Relaxed crystal structures

Mg2NbNi3Sb3 (Imm2), relaxed in r2SCAN:
{"group": "Imm2", "cell": {"a": 4.239, "b": 12.761, "c": 6.005}, "sites": [["Nb", "2a", 0, 0, 0], ["Mg", "4d", 0, 0.3341, 0.0065], ["Sb", "2a", 0, 0, 0.4983], ["Sb", "4d", 0, 0.3288, 0.5083], ["Ni", "2b", 0.5, 0, 0.2328], ["Ni", "4d", 0.5, 0.3411, 0.2646]]}

Mg2NbNi3As3 (Imm2), relaxed in r2SCAN:
{"group": "Imm2", "cell": {"a": 4.045, "b": 12.149, "c": 5.715}, "sites": [["Nb", "2a", 0, 0, 0], ["Mg", "4d", 0, 0.3333, 0.0024], ["As", "2a", 0, 0, 0.4981], ["As", "4d", 0, 0.3294, 0.5052], ["Ni", "2b", 0.5, 0, 0.2355], ["Ni", "4d", 0.5, 0.3398, 0.2608]]}

Mg2NbNi3As3 (P3m1), relaxed in r2SCAN:
{"group": "P3m1", "cell": {"a": 4.032, "c": 10.013}, "sites": [["Nb", "1a", 0, 0, 0], ["Mg", "1c", "2/3", "1/3", 0.3431], ["Mg", "1b", "1/3", "2/3", 0.6564], ["Ni", "1a", 0, 0, 0.2368], ["Ni", "1c", "2/3", "1/3", 0.5877], ["Ni", "1b", "1/3", "2/3", 0.9217], ["As", "1a", 0, 0, 0.4989], ["As", "1c", "2/3", "1/3", 0.825], ["As", "1b", "1/3", "2/3", 0.1692]]}

NbNi3Zn2As3 (Imm2), relaxed in r2SCAN:
{"group": "Imm2", "cell": {"a": 3.986, "b": 12.079, "c": 5.644}, "sites": [["Nb", "2a", 0, 0, 0], ["Zn", "4d", 0, 0.3324, 0.0011], ["As", "2a", 0, 0, 0.5016], ["As", "4d", 0, 0.3308, 0.506], ["Ni", "2b", 0.5, 0, 0.2477], ["Ni", "4d", 0.5, 0.3353, 0.2539]]}

Mg2NbNi2As3 (Imm2), relaxed in r2SCAN:
{"group": "Imm2", "cell": {"a": 3.959, "b": 11.822, "c": 5.658}, "sites": [["Nb", "2a", 0, 0, 0], ["Mg", "4d", 0, 0.35, -0.0643], ["As", "2a", 0, 0, 0.4675], ["As", "4d", 0, 0.3304, 0.4629], ["Ni", "4d", 0.5, 0.3396, 0.2263]]}

LiNbNi2As2 (R3m), relaxed in r2SCAN:
{"group": "R3m", "cell": {"a": 3.981, "c": 19.502}, "sites": [["Nb", "3a", 0, 0, 0], ["Li", "3a", 0, 0, 0.4979], ["Ni", "3a", 0, 0, 0.1202], ["Ni", "3a", 0, 0, 0.6261], ["As", "3a", 0, 0, 0.2435], ["As", "3a", 0, 0, 0.7528]]}

LiNbNi2As2 (I-42d), no spin, relaxed in r2SCAN:
{"group": "I-42d", "cell": {"a": 5.634, "c": 11.259}, "sites": [["Nb", "4a", 0, 0, 0], ["Li", "4b", 0, 0, 0.5], ["Ni", "8d", 0.237, 0.25, 0.125], ["As", "8c", 0, 0, 0.2564]]}
